Relaxed surfaces of CdPb2B2O6 (P-3)

Miller indices refer to the conventional cell with roughly a = 5.0 Å, c = 7.8 Å. A slab's termination, or an adsorbate's site, needn't be the most stable one. Unless it was free, the lattice is the bulk crystal's, which may come from another functional.

A (0001) slab (4 B, 2 Cd, 12 O and 4 Pb atoms), relaxed in r2SCAN+rVV10:
22
Lattice="5.0803 0 0 -2.5401 4.3996 0 0 0 27.3658" pbc="T T F"
Pb 0 2.933 7.308
O 1.818 0.291 8.459
O 3.919 1.429 8.459
B 2.54 1.467 8.478
O 1.883 2.679 8.459
Cd 0 0 9.836
O 0.649 1.716 11.214
B 0 2.933 11.196
O -1.378 2.979 11.214
O 0.729 4.104 11.214
Pb 2.54 1.467 12.361
Pb 0 2.933 15.005
O 1.811 0.296 16.151
O 3.918 1.42 16.151
B 2.54 1.467 16.17
O 1.891 2.683 16.151
Cd 0 0 17.53
O 0.657 1.72 18.907
B 0 2.933 18.888
O -1.379 2.971 18.907
O 0.722 4.108 18.907
Pb 2.54 1.467 20.058

A (0001) slab (6 B, 3 Cd, 18 O and 6 Pb atoms), relaxed in r2SCAN+rVV10 with the first 11 atoms held:
33
Lattice="5.0803 0 0 -2.5401 4.3996 0 0 0 35.1921" pbc="T T F"
Pb 0 2.933 15.036
O 1.795 0.301 16.195
O 3.922 1.404 16.195
B 2.54 1.467 16.217
O 1.903 2.695 16.195
Cd 0 0 17.596
O 0.637 1.705 18.997
B 0 2.933 18.976
O -1.382 2.995 18.997
O 0.745 4.099 18.997
Pb 2.54 1.467 20.156
Pb 0 2.933 7.308
O 1.818 0.291 8.459
O 3.919 1.429 8.459
B 2.54 1.467 8.478
O 1.883 2.679 8.459
Cd 0 0 9.836
O 0.649 1.716 11.214
B 0 2.933 11.196
O -1.378 2.979 11.214
O 0.729 4.104 11.214
Pb 2.54 1.467 12.361
Pb 0 2.933 22.831
O 1.811 0.296 23.978
O 3.918 1.42 23.978
B 2.54 1.467 23.996
O 1.891 2.683 23.978
Cd 0 0 25.356
O 0.657 1.72 26.733
B 0 2.933 26.714
O -1.379 2.971 26.733
O 0.722 4.108 26.733
Pb 2.54 1.467 27.884
